Relaxed structures from a DFT study of the reaction BCl3(g) + H* → BCl2* + HCl(g) (exchange with a surface group; the two bonds swap partners) at a surface Si atom at a step's edge on H-covered Si(001)-2×1 with unrebonded SB steps

They can include metastable forms and reference structures, such as a clean host or a free molecule. Learned potentials proposed many of the starting structures, and made any amorphous part.

A slab (BCl3H100Si204), relaxed in r2SCAN+rVV10 with the first 128 atoms held:
308
Lattice="15.3748 0 0 0 30.7495 0 0 0 25" pbc="T T F"
H 1.922 0.789 6
H 5.766 0.789 6
H 9.609 0.789 6
H 13.453 0.789 6
H 1.922 3.055 6
H 5.766 3.055 6
H 9.609 3.055 6
H 13.453 3.055 6
H 1.922 4.633 6
H 5.766 4.633 6
H 9.609 4.633 6
H 13.453 4.633 6
H 1.922 6.899 6
H 5.766 6.899 6
H 9.609 6.899 6
H 13.453 6.899 6
H 1.922 8.476 6
H 5.766 8.476 6
H 9.609 8.476 6
H 13.453 8.476 6
H 1.922 10.742 6
H 5.766 10.742 6
H 9.609 10.742 6
H 13.453 10.742 6
H 1.922 12.32 6
H 5.766 12.32 6
H 9.609 12.32 6
H 13.453 12.32 6
H 1.922 14.586 6
H 5.766 14.586 6
H 9.609 14.586 6
H 13.453 14.586 6
H 1.922 16.164 6
H 5.766 16.164 6
H 9.609 16.164 6
H 13.453 16.164 6
H 1.922 18.43 6
H 5.766 18.43 6
H 9.609 18.43 6
H 13.453 18.43 6
H 1.922 20.007 6
H 5.766 20.007 6
H 9.609 20.007 6
H 13.453 20.007 6
H 1.922 22.273 6
H 5.766 22.273 6
H 9.609 22.273 6
H 13.453 22.273 6
H 1.922 23.851 6
H 5.766 23.851 6
H 9.609 23.851 6
H 13.453 23.851 6
H 1.922 26.117 6
H 5.766 26.117 6
H 9.609 26.117 6
H 13.453 26.117 6
H 1.922 27.695 6
H 5.766 27.695 6
H 9.609 27.695 6
H 13.453 27.695 6
H 1.922 29.961 6
H 5.766 29.961 6
H 9.609 29.961 6
H 13.453 29.961 6
Si 1.922 1.922 6.968
Si 5.766 1.922 6.968
Si 9.609 1.922 6.968
Si 13.453 1.922 6.968
Si 1.922 5.766 6.968
Si 5.766 5.766 6.968
Si 9.609 5.766 6.968
Si 13.453 5.766 6.968
Si 1.922 9.609 6.968
Si 5.766 9.609 6.968
Si 9.609 9.609 6.968
Si 13.453 9.609 6.968
Si 1.922 13.453 6.968
Si 5.766 13.453 6.968
Si 9.609 13.453 6.968
Si 13.453 13.453 6.968
Si 1.922 17.297 6.968
Si 5.766 17.297 6.968
Si 9.609 17.297 6.968
Si 13.453 17.297 6.968
Si 1.922 21.14 6.968
Si 5.766 21.14 6.968
Si 9.609 21.14 6.968
Si 13.453 21.14 6.968
Si 1.922 24.984 6.968
Si 5.766 24.984 6.968
Si 9.609 24.984 6.968
Si 13.453 24.984 6.968
Si 1.922 28.828 6.968
Si 5.766 28.828 6.968
Si 9.609 28.828 6.968
Si 13.453 28.828 6.968
Si 0 1.922 8.327
Si 3.844 1.922 8.327
Si 7.687 1.922 8.327
Si 11.531 1.922 8.327
Si 0 5.766 8.327
Si 3.844 5.766 8.327
Si 7.687 5.766 8.327
Si 11.531 5.766 8.327
Si 0 9.609 8.327
Si 3.844 9.609 8.327
Si 7.687 9.609 8.327
Si 11.531 9.609 8.327
Si 0 13.453 8.327
Si 3.844 13.453 8.327
Si 7.687 13.453 8.327
Si 11.531 13.453 8.327
Si 0 17.297 8.327
Si 3.844 17.297 8.327
Si 7.687 17.297 8.327
Si 11.531 17.297 8.327
Si 0 21.14 8.327
Si 3.844 21.14 8.327
Si 7.687 21.14 8.327
Si 11.531 21.14 8.327
Si 0 24.984 8.327
Si 3.844 24.984 8.327
Si 7.687 24.984 8.327
Si 11.531 24.984 8.327
Si 0 28.828 8.327
Si 3.844 28.828 8.327
Si 7.687 28.828 8.327
Si 11.531 28.828 8.327
Si 0 0.002 9.624
Si 3.844 0.002 9.624
Si 7.688 0.002 9.624
Si 11.531 0.002 9.624
Si 0.001 7.686 9.624
Si 3.845 7.686 9.625
Si 7.687 7.686 9.625
Si 11.533 7.685 9.623
Si 0.001 3.844 9.746
Si 3.843 3.844 9.746
Si 7.688 3.844 9.746
Si 11.531 3.844 9.745
Si 3.861 11.513 9.715
Si 7.669 11.514 9.714
Si 11.549 11.514 9.713
Si 15.358 11.514 9.714
Si 3.862 15.372 9.686
Si 7.666 15.371 9.687
Si 11.551 15.371 9.686
Si 15.354 15.371 9.686
Si 3.878 19.218 9.682
Si 7.653 19.218 9.682
Si 11.565 19.218 9.682
Si 15.34 19.219 9.681
Si 3.864 23.065 9.687
Si 7.667 23.065 9.687
Si 11.551 23.065 9.687
Si 15.355 23.065 9.687
Si 3.861 26.923 9.715
Si 7.67 26.923 9.715
Si 11.548 26.923 9.715
Si 15.358 26.923 9.715
Si 1.922 0.021 10.932
Si 5.766 0.007 10.933
Si 9.609 0.021 10.932
Si 13.453 0.006 10.932
Si 1.923 7.667 10.932
Si 5.767 7.684 10.936
Si 9.611 7.665 10.929
Si 13.454 7.681 10.933
Si 9.609 11.444 11.05
Si 1.92 15.328 10.994
Si 9.609 15.328 10.993
Si 1.921 19.219 10.952
Si 9.609 19.217 10.953
Si 1.922 23.109 10.995
Si 9.609 23.108 10.995
Si 1.922 11.445 11.053
Si 5.765 11.518 11.142
Si 13.453 11.517 11.139
Si 5.763 15.386 11.099
Si 13.452 15.385 11.099
Si 5.766 19.217 11.126
Si 13.452 19.219 11.124
Si 5.765 23.051 11.1
Si 13.453 23.051 11.1
Si 5.766 26.919 11.14
Si 13.453 26.919 11.14
Si 1.922 26.994 11.052
Si 9.609 26.993 11.053
Si 1.922 3.844 11.154
Si 5.766 3.845 11.152
Si 9.61 3.844 11.154
Si 13.453 3.844 11.151
Si 1.921 13.384 12.335
Si 9.608 13.383 12.333
Si 1.92 17.287 12.265
Si 9.609 17.285 12.268
Si 1.921 21.15 12.268
Si 9.609 21.149 12.268
Si 1.922 25.054 12.334
Si 9.609 25.054 12.335
Si 1.922 1.831 12.416
Si 5.766 1.826 12.411
Si 9.609 1.831 12.416
Si 13.453 1.825 12.411
Si 1.923 5.857 12.417
Si 5.767 5.863 12.413
Si 9.611 5.857 12.416
Si 13.454 5.862 12.412
Si 1.923 9.488 12.398
Si 5.767 9.505 12.414
Si 9.613 9.487 12.392
Si 13.454 9.502 12.408
Si 1.922 28.95 12.399
Si 5.766 28.935 12.407
Si 9.609 28.949 12.399
Si 13.453 28.935 12.408
Si 5.76 13.483 12.496
Si 13.451 13.479 12.494
Si 5.766 17.293 12.523
Si 13.451 17.295 12.52
Si 5.765 21.141 12.522
Si 13.452 21.142 12.522
Si 5.766 24.955 12.496
Si 13.453 24.955 12.496
Si -0.001 1.21 13.629
Si 3.845 1.21 13.629
Si 7.687 1.21 13.629
Si 11.532 1.21 13.629
Si 0 6.478 13.629
Si 3.845 6.478 13.63
Si 7.689 6.479 13.629
Si 11.533 6.478 13.629
Si 0.002 8.889 13.624
Si 3.842 8.89 13.626
Si 7.697 8.891 13.62
Si 11.531 8.89 13.623
Si 0.001 29.548 13.624
Si 3.843 29.548 13.624
Si 7.688 29.548 13.624
Si 11.531 29.548 13.624
Si 0.068 13.479 13.767
Si 3.769 13.476 13.774
Si 7.754 13.479 13.765
Si 11.459 13.476 13.768
Si 0.108 17.299 13.758
Si 3.731 17.297 13.758
Si 7.799 17.29 13.762
Si 11.42 17.295 13.761
Si 0.11 21.139 13.761
Si 3.732 21.138 13.761
Si 7.798 21.135 13.762
Si 11.42 21.137 13.761
Si 0.071 24.957 13.768
Si 3.773 24.956 13.769
Si 7.758 24.954 13.769
Si 11.46 24.955 13.769
H 7.767 12.24 14.607
H 0.086 12.263 14.64
H 3.747 12.254 14.638
H 11.44 12.259 14.639
H 0.087 26.174 14.64
H 3.756 26.173 14.641
H 7.775 26.17 14.642
H 11.443 26.172 14.641
H 3.847 1.739 15.025
H 7.684 1.738 15.025
H 11.534 1.738 15.025
H 15.372 1.739 15.025
H 3.847 5.949 15.026
H 7.688 5.95 15.025
H 15.373 5.95 15.026
H 11.534 5.95 15.025
H 0.01 9.42 15.019
H 3.825 9.42 15.021
H 7.728 9.423 15.013
H 11.519 9.421 15.017
Si 0.709 15.388 14.993
Si 3.119 15.389 14.994
Si 8.409 15.38 15.002
Si 10.818 15.383 14.995
Si 0.717 19.218 14.978
Si 3.124 19.217 14.978
Si 8.405 19.213 14.979
Si 10.813 19.216 14.979
Si 0.716 23.049 14.996
Si 3.127 23.048 14.996
Si 8.403 23.046 14.996
Si 10.815 23.047 14.996
H 0.008 29.018 15.019
H 3.836 29.019 15.019
H 7.695 29.018 15.019
H 11.523 29.018 15.019
H 0.173 15.407 16.386
H 3.643 15.427 16.391
H 7.885 15.414 16.397
H 11.355 15.401 16.388
H 0.18 19.217 16.372
H 3.661 19.215 16.371
H 7.869 19.214 16.372
H 11.349 19.216 16.372
H 0.18 23.03 16.389
H 3.663 23.03 16.389
H 7.867 23.029 16.389
H 11.351 23.029 16.389
Cl 5.683 13.298 17.162
Cl 5.909 10.303 17.274
B 6.658 11.869 17.361
Cl 8.367 12.012 17.655

A slab (BCl3H100Si204), relaxed in r2SCAN+rVV10 with the first 128 atoms held:
308
Lattice="15.3748 0 0 0 30.7495 0 0 0 25" pbc="T T F"
H 1.922 0.789 6
H 5.766 0.789 6
H 9.609 0.789 6
H 13.453 0.789 6
H 1.922 3.055 6
H 5.766 3.055 6
H 9.609 3.055 6
H 13.453 3.055 6
H 1.922 4.633 6
H 5.766 4.633 6
H 9.609 4.633 6
H 13.453 4.633 6
H 1.922 6.899 6
H 5.766 6.899 6
H 9.609 6.899 6
H 13.453 6.899 6
H 1.922 8.476 6
H 5.766 8.476 6
H 9.609 8.476 6
H 13.453 8.476 6
H 1.922 10.742 6
H 5.766 10.742 6
H 9.609 10.742 6
H 13.453 10.742 6
H 1.922 12.32 6
H 5.766 12.32 6
H 9.609 12.32 6
H 13.453 12.32 6
H 1.922 14.586 6
H 5.766 14.586 6
H 9.609 14.586 6
H 13.453 14.586 6
H 1.922 16.164 6
H 5.766 16.164 6
H 9.609 16.164 6
H 13.453 16.164 6
H 1.922 18.43 6
H 5.766 18.43 6
H 9.609 18.43 6
H 13.453 18.43 6
H 1.922 20.007 6
H 5.766 20.007 6
H 9.609 20.007 6
H 13.453 20.007 6
H 1.922 22.273 6
H 5.766 22.273 6
H 9.609 22.273 6
H 13.453 22.273 6
H 1.922 23.851 6
H 5.766 23.851 6
H 9.609 23.851 6
H 13.453 23.851 6
H 1.922 26.117 6
H 5.766 26.117 6
H 9.609 26.117 6
H 13.453 26.117 6
H 1.922 27.695 6
H 5.766 27.695 6
H 9.609 27.695 6
H 13.453 27.695 6
H 1.922 29.961 6
H 5.766 29.961 6
H 9.609 29.961 6
H 13.453 29.961 6
Si 1.922 1.922 6.968
Si 5.766 1.922 6.968
Si 9.609 1.922 6.968
Si 13.453 1.922 6.968
Si 1.922 5.766 6.968
Si 5.766 5.766 6.968
Si 9.609 5.766 6.968
Si 13.453 5.766 6.968
Si 1.922 9.609 6.968
Si 5.766 9.609 6.968
Si 9.609 9.609 6.968
Si 13.453 9.609 6.968
Si 1.922 13.453 6.968
Si 5.766 13.453 6.968
Si 9.609 13.453 6.968
Si 13.453 13.453 6.968
Si 1.922 17.297 6.968
Si 5.766 17.297 6.968
Si 9.609 17.297 6.968
Si 13.453 17.297 6.968
Si 1.922 21.14 6.968
Si 5.766 21.14 6.968
Si 9.609 21.14 6.968
Si 13.453 21.14 6.968
Si 1.922 24.984 6.968
Si 5.766 24.984 6.968
Si 9.609 24.984 6.968
Si 13.453 24.984 6.968
Si 1.922 28.828 6.968
Si 5.766 28.828 6.968
Si 9.609 28.828 6.968
Si 13.453 28.828 6.968
Si 0 1.922 8.327
Si 3.844 1.922 8.327
Si 7.687 1.922 8.327
Si 11.531 1.922 8.327
Si 0 5.766 8.327
Si 3.844 5.766 8.327
Si 7.687 5.766 8.327
Si 11.531 5.766 8.327
Si 0 9.609 8.327
Si 3.844 9.609 8.327
Si 7.687 9.609 8.327
Si 11.531 9.609 8.327
Si 0 13.453 8.327
Si 3.844 13.453 8.327
Si 7.687 13.453 8.327
Si 11.531 13.453 8.327
Si 0 17.297 8.327
Si 3.844 17.297 8.327
Si 7.687 17.297 8.327
Si 11.531 17.297 8.327
Si 0 21.14 8.327
Si 3.844 21.14 8.327
Si 7.687 21.14 8.327
Si 11.531 21.14 8.327
Si 0 24.984 8.327
Si 3.844 24.984 8.327
Si 7.687 24.984 8.327
Si 11.531 24.984 8.327
Si 0 28.828 8.327
Si 3.844 28.828 8.327
Si 7.687 28.828 8.327
Si 11.531 28.828 8.327
Si 0 0.002 9.624
Si 3.844 0.002 9.624
Si 7.688 0.002 9.624
Si 11.531 0.002 9.624
Si 0.001 7.686 9.624
Si 3.844 7.686 9.625
Si 7.688 7.686 9.625
Si 11.532 7.686 9.624
Si 0.001 3.844 9.745
Si 3.843 3.844 9.746
Si 7.688 3.844 9.746
Si 11.53 3.844 9.746
Si 3.86 11.513 9.715
Si 7.67 11.514 9.714
Si 11.548 11.514 9.714
Si 15.357 11.514 9.714
Si 3.863 15.372 9.686
Si 7.666 15.372 9.686
Si 11.552 15.372 9.685
Si 15.353 15.372 9.686
Si 3.878 19.218 9.682
Si 7.653 19.218 9.682
Si 11.566 19.219 9.682
Si 15.341 19.218 9.682
Si 3.864 23.065 9.687
Si 7.667 23.065 9.687
Si 11.551 23.065 9.687
Si 15.355 23.065 9.687
Si 3.861 26.923 9.714
Si 7.67 26.923 9.715
Si 11.548 26.923 9.714
Si 15.358 26.923 9.714
Si 1.922 0.021 10.932
Si 5.766 0.007 10.932
Si 9.609 0.021 10.932
Si 13.453 0.006 10.932
Si 1.922 7.667 10.932
Si 5.766 7.682 10.934
Si 9.61 7.668 10.933
Si 13.454 7.68 10.931
Si 1.92 15.329 10.992
Si 9.61 15.33 10.991
Si 1.922 19.218 10.954
Si 9.61 19.219 10.953
Si 1.922 23.109 10.995
Si 9.609 23.109 10.995
Si 1.921 11.444 11.052
Si 9.609 11.446 11.052
Si 5.765 11.519 11.14
Si 13.453 11.518 11.14
Si 5.764 15.385 11.1
Si 13.452 15.385 11.101
Si 5.765 19.218 11.125
Si 13.453 19.217 11.126
Si 5.766 23.051 11.1
Si 13.453 23.051 11.1
Si 5.766 26.919 11.14
Si 13.453 26.919 11.14
Si 1.922 26.994 11.052
Si 9.609 26.994 11.052
Si 1.922 3.844 11.154
Si 5.766 3.845 11.152
Si 9.609 3.844 11.154
Si 13.453 3.843 11.151
Si 1.919 13.385 12.332
Si 9.608 13.388 12.33
Si 1.922 17.286 12.268
Si 9.611 17.287 12.266
Si 1.922 21.15 12.268
Si 9.609 21.15 12.268
Si 1.922 25.054 12.334
Si 9.609 25.054 12.334
Si 1.922 1.831 12.416
Si 5.766 1.826 12.411
Si 9.609 1.832 12.417
Si 13.453 1.825 12.411
Si 1.923 5.857 12.417
Si 5.766 5.863 12.413
Si 9.61 5.857 12.417
Si 13.454 5.862 12.411
Si 1.922 9.488 12.399
Si 5.765 9.504 12.41
Si 9.612 9.49 12.399
Si 13.454 9.502 12.405
Si 1.922 28.949 12.399
Si 5.766 28.935 12.407
Si 9.609 28.95 12.399
Si 13.453 28.935 12.407
Si 5.762 13.481 12.496
Si 13.45 13.48 12.497
Si 5.765 17.293 12.521
Si 13.452 17.293 12.523
Si 5.766 21.141 12.522
Si 13.453 21.142 12.522
Si 5.766 24.955 12.496
Si 13.453 24.955 12.496
Si -0.001 1.21 13.628
Si 3.845 1.21 13.628
Si 7.687 1.21 13.629
Si 11.532 1.21 13.628
Si 0 6.478 13.629
Si 3.845 6.479 13.63
Si 7.688 6.48 13.63
Si 11.533 6.478 13.628
Si 0.001 8.889 13.623
Si 3.843 8.89 13.626
Si 7.691 8.892 13.622
Si 11.534 8.889 13.623
Si 0 29.548 13.624
Si 3.844 29.548 13.623
Si 7.688 29.548 13.624
Si 11.531 29.548 13.624
Si 0.069 13.48 13.768
Si 3.768 13.475 13.768
Si 7.756 13.478 13.764
Si 11.456 13.478 13.769
Si 0.111 17.297 13.761
Si 3.733 17.294 13.762
Si 7.8 17.291 13.756
Si 11.42 17.294 13.763
Si 0.111 21.139 13.761
Si 3.733 21.137 13.761
Si 7.798 21.136 13.762
Si 11.42 21.137 13.762
Si 0.071 24.956 13.768
Si 3.773 24.956 13.768
Si 7.758 24.955 13.768
Si 11.46 24.956 13.769
H 7.781 12.235 14.597
H 0.088 12.262 14.639
H 3.739 12.251 14.628
H 11.437 12.258 14.638
H 0.087 26.173 14.64
H 3.757 26.172 14.641
H 7.775 26.171 14.641
H 11.444 26.173 14.64
H 3.848 1.738 15.025
H 7.684 1.738 15.025
H 11.536 1.738 15.025
H 15.371 1.738 15.025
H 15.371 5.949 15.025
H 3.847 5.95 15.026
H 7.686 5.954 15.028
H 11.536 5.951 15.025
H 0.007 9.42 15.018
H 3.836 9.42 15.021
H 7.705 9.423 15.017
H 11.533 9.418 15.018
Si 0.715 15.386 14.996
Si 3.125 15.384 14.997
Si 8.401 15.384 15
Si 10.812 15.384 14.999
Si 0.718 19.217 14.979
Si 3.125 19.216 14.979
Si 8.405 19.212 14.977
Si 10.812 19.216 14.979
Si 0.716 23.049 14.996
Si 3.128 23.048 14.996
Si 8.404 23.047 14.996
Si 10.815 23.048 14.996
H 0.007 29.018 15.019
H 3.837 29.018 15.019
H 7.695 29.019 15.019
H 11.524 29.019 15.019
H 0.179 15.406 16.389
H 3.659 15.405 16.391
H 7.863 15.431 16.389
H 11.348 15.402 16.393
H 0.182 19.217 16.372
H 3.662 19.216 16.372
H 7.867 19.211 16.37
H 11.348 19.217 16.373
H 0.18 23.031 16.389
H 3.664 23.031 16.389
H 7.868 23.03 16.389
H 11.35 23.031 16.389
Cl 5.83 12.973 17.09
B 7.122 11.886 17.521
Cl 8.767 12.458 17.57
Cl 6.764 10.232 17.916

A slab (BCl2H99Si204), relaxed in r2SCAN+rVV10 with the first 128 atoms held:
306
Lattice="15.3748 0 0 0 30.7495 0 0 0 25" pbc="T T F"
H 1.922 0.789 6
H 5.766 0.789 6
H 9.609 0.789 6
H 13.453 0.789 6
H 1.922 3.055 6
H 5.766 3.055 6
H 9.609 3.055 6
H 13.453 3.055 6
H 1.922 4.633 6
H 5.766 4.633 6
H 9.609 4.633 6
H 13.453 4.633 6
H 1.922 6.899 6
H 5.766 6.899 6
H 9.609 6.899 6
H 13.453 6.899 6
H 1.922 8.476 6
H 5.766 8.476 6
H 9.609 8.476 6
H 13.453 8.476 6
H 1.922 10.742 6
H 5.766 10.742 6
H 9.609 10.742 6
H 13.453 10.742 6
H 1.922 12.32 6
H 5.766 12.32 6
H 9.609 12.32 6
H 13.453 12.32 6
H 1.922 14.586 6
H 5.766 14.586 6
H 9.609 14.586 6
H 13.453 14.586 6
H 1.922 16.164 6
H 5.766 16.164 6
H 9.609 16.164 6
H 13.453 16.164 6
H 1.922 18.43 6
H 5.766 18.43 6
H 9.609 18.43 6
H 13.453 18.43 6
H 1.922 20.007 6
H 5.766 20.007 6
H 9.609 20.007 6
H 13.453 20.007 6
H 1.922 22.273 6
H 5.766 22.273 6
H 9.609 22.273 6
H 13.453 22.273 6
H 1.922 23.851 6
H 5.766 23.851 6
H 9.609 23.851 6
H 13.453 23.851 6
H 1.922 26.117 6
H 5.766 26.117 6
H 9.609 26.117 6
H 13.453 26.117 6
H 1.922 27.695 6
H 5.766 27.695 6
H 9.609 27.695 6
H 13.453 27.695 6
H 1.922 29.961 6
H 5.766 29.961 6
H 9.609 29.961 6
H 13.453 29.961 6
Si 1.922 1.922 6.968
Si 5.766 1.922 6.968
Si 9.609 1.922 6.968
Si 13.453 1.922 6.968
Si 1.922 5.766 6.968
Si 5.766 5.766 6.968
Si 9.609 5.766 6.968
Si 13.453 5.766 6.968
Si 1.922 9.609 6.968
Si 5.766 9.609 6.968
Si 9.609 9.609 6.968
Si 13.453 9.609 6.968
Si 1.922 13.453 6.968
Si 5.766 13.453 6.968
Si 9.609 13.453 6.968
Si 13.453 13.453 6.968
Si 1.922 17.297 6.968
Si 5.766 17.297 6.968
Si 9.609 17.297 6.968
Si 13.453 17.297 6.968
Si 1.922 21.14 6.968
Si 5.766 21.14 6.968
Si 9.609 21.14 6.968
Si 13.453 21.14 6.968
Si 1.922 24.984 6.968
Si 5.766 24.984 6.968
Si 9.609 24.984 6.968
Si 13.453 24.984 6.968
Si 1.922 28.828 6.968
Si 5.766 28.828 6.968
Si 9.609 28.828 6.968
Si 13.453 28.828 6.968
Si 0 1.922 8.327
Si 3.844 1.922 8.327
Si 7.687 1.922 8.327
Si 11.531 1.922 8.327
Si 0 5.766 8.327
Si 3.844 5.766 8.327
Si 7.687 5.766 8.327
Si 11.531 5.766 8.327
Si 0 9.609 8.327
Si 3.844 9.609 8.327
Si 7.687 9.609 8.327
Si 11.531 9.609 8.327
Si 0 13.453 8.327
Si 3.844 13.453 8.327
Si 7.687 13.453 8.327
Si 11.531 13.453 8.327
Si 0 17.297 8.327
Si 3.844 17.297 8.327
Si 7.687 17.297 8.327
Si 11.531 17.297 8.327
Si 0 21.14 8.327
Si 3.844 21.14 8.327
Si 7.687 21.14 8.327
Si 11.531 21.14 8.327
Si 0 24.984 8.327
Si 3.844 24.984 8.327
Si 7.687 24.984 8.327
Si 11.531 24.984 8.327
Si 0 28.828 8.327
Si 3.844 28.828 8.327
Si 7.687 28.828 8.327
Si 11.531 28.828 8.327
Si 0 0.002 9.624
Si 3.844 0.002 9.624
Si 7.687 0.002 9.624
Si 11.531 0.002 9.624
Si 0 7.686 9.625
Si 3.843 7.686 9.624
Si 7.687 7.686 9.625
Si 11.532 7.686 9.624
Si 0.001 3.844 9.745
Si 3.842 3.843 9.744
Si 7.688 3.843 9.745
Si 11.532 3.843 9.744
Si 3.862 11.513 9.716
Si 7.67 11.514 9.718
Si 11.547 11.514 9.716
Si 15.358 11.512 9.713
Si 3.865 15.372 9.685
Si 7.668 15.368 9.693
Si 11.544 15.37 9.69
Si 15.354 15.376 9.677
Si 3.877 19.219 9.682
Si 7.653 19.218 9.682
Si 11.566 19.219 9.681
Si 15.341 19.219 9.682
Si 3.864 23.065 9.686
Si 7.667 23.065 9.686
Si 11.552 23.066 9.686
Si 15.355 23.065 9.686
Si 3.861 26.923 9.714
Si 7.67 26.923 9.714
Si 11.548 26.924 9.714
Si 15.358 26.923 9.714
Si 1.922 0.021 10.932
Si 5.765 0.005 10.932
Si 9.609 0.02 10.932
Si 13.453 0.007 10.932
Si 1.922 7.67 10.933
Si 5.765 7.68 10.933
Si 9.611 7.663 10.931
Si 13.453 7.684 10.934
Si 1.918 15.339 10.982
Si 9.606 15.311 11.013
Si 1.922 19.221 10.954
Si 9.611 19.216 10.951
Si 1.922 23.11 10.995
Si 9.61 23.108 10.994
Si 5.764 3.841 11.148
Si 1.921 11.446 11.051
Si 9.608 11.437 11.059
Si 5.766 11.515 11.145
Si 13.454 11.52 11.138
Si 5.763 15.379 11.106
Si 13.456 15.398 11.087
Si 5.764 19.218 11.124
Si 13.454 19.222 11.124
Si 5.766 23.051 11.1
Si 13.453 23.053 11.1
Si 5.765 26.919 11.14
Si 13.453 26.92 11.14
Si 1.922 26.994 11.052
Si 9.61 26.993 11.052
Si 1.922 3.845 11.154
Si 9.611 3.84 11.15
Si 13.453 3.845 11.151
Si 1.914 13.398 12.313
Si 1.922 17.289 12.268
Si 9.612 17.285 12.267
Si 9.61 21.149 12.267
Si 1.922 21.152 12.268
Si 1.922 25.055 12.335
Si 9.61 25.054 12.334
Si 1.922 1.832 12.416
Si 5.765 1.825 12.411
Si 9.61 1.829 12.416
Si 13.453 1.826 12.411
Si 9.614 5.85 12.412
Si 1.922 5.858 12.416
Si 5.761 5.857 12.407
Si 13.454 5.863 12.411
Si 1.923 9.491 12.401
Si 5.765 9.499 12.413
Si 9.611 9.48 12.403
Si 13.452 9.505 12.409
Si 9.623 13.36 12.369
Si 1.922 28.95 12.399
Si 5.766 28.934 12.408
Si 9.609 28.949 12.399
Si 13.453 28.935 12.408
Si 5.754 13.474 12.509
Si 13.464 13.497 12.473
Si 5.762 17.293 12.521
Si 13.454 17.298 12.519
Si 5.765 21.142 12.522
Si 13.454 21.145 12.522
Si 5.766 24.955 12.496
Si 13.454 24.957 12.496
Si -0.001 1.211 13.629
Si 3.844 1.21 13.628
Si 7.687 1.21 13.628
Si 11.532 1.21 13.628
Si 0 6.479 13.629
Si 3.844 6.477 13.63
Si 7.687 6.457 13.619
Si 11.533 6.476 13.63
Si 0.001 8.891 13.624
Si 3.843 8.889 13.629
Si 7.689 8.863 13.617
Si 11.532 8.888 13.628
Si 0.001 29.549 13.624
Si 3.843 29.548 13.624
Si 7.688 29.548 13.624
Si 11.531 29.548 13.624
Si 0.072 13.487 13.755
Si 3.746 13.474 13.76
Si 7.749 13.473 13.782
Si 11.499 13.479 13.77
Si 0.11 17.298 13.76
Si 3.731 17.292 13.764
Si 7.797 17.317 13.754
Si 11.423 17.297 13.761
Si 0.111 21.14 13.761
Si 3.733 21.137 13.762
Si 7.799 21.145 13.76
Si 11.421 21.139 13.76
Si 0.071 24.957 13.769
Si 3.773 24.956 13.769
Si 7.759 24.96 13.768
Si 11.461 24.957 13.768
H 3.654 12.24 14.596
H 0.086 12.263 14.616
H 11.573 12.258 14.624
H 0.087 26.175 14.64
H 3.758 26.172 14.642
H 7.775 26.179 14.637
H 11.444 26.174 14.64
H 3.847 1.738 15.025
H 7.685 1.739 15.024
H 11.534 1.738 15.025
H 15.372 1.739 15.025
H 3.848 5.945 15.025
H 7.684 5.935 15.017
H 11.534 5.945 15.025
H 15.372 5.951 15.025
H 0.008 9.42 15.02
H 3.835 9.418 15.024
H 7.7 9.355 15.023
H 11.523 9.418 15.023
Si 0.712 15.387 14.994
Si 3.122 15.38 14.998
Si 8.417 15.413 14.977
Si 10.827 15.381 14.995
Si 0.717 19.218 14.979
Si 3.125 19.215 14.979
Si 8.409 19.228 14.981
Si 10.815 19.219 14.979
Si 0.717 23.05 14.996
Si 3.128 23.048 14.996
Si 10.815 23.05 14.995
Si 8.404 23.054 14.995
H 0.008 29.019 15.019
H 3.835 29.018 15.019
H 7.696 29.019 15.019
H 11.523 29.018 15.019
B 7.712 12.253 15.371
Cl 6.182 11.803 16.102
Cl 9.179 11.799 16.218
H 0.169 15.402 16.384
H 3.661 15.394 16.39
H 7.878 15.404 16.369
H 11.348 15.408 16.393
H 0.18 19.218 16.372
H 3.661 19.217 16.373
H 7.869 19.223 16.373
H 11.352 19.22 16.372
H 0.181 23.031 16.389
H 3.664 23.031 16.389
H 7.868 23.032 16.388
H 11.352 23.031 16.388
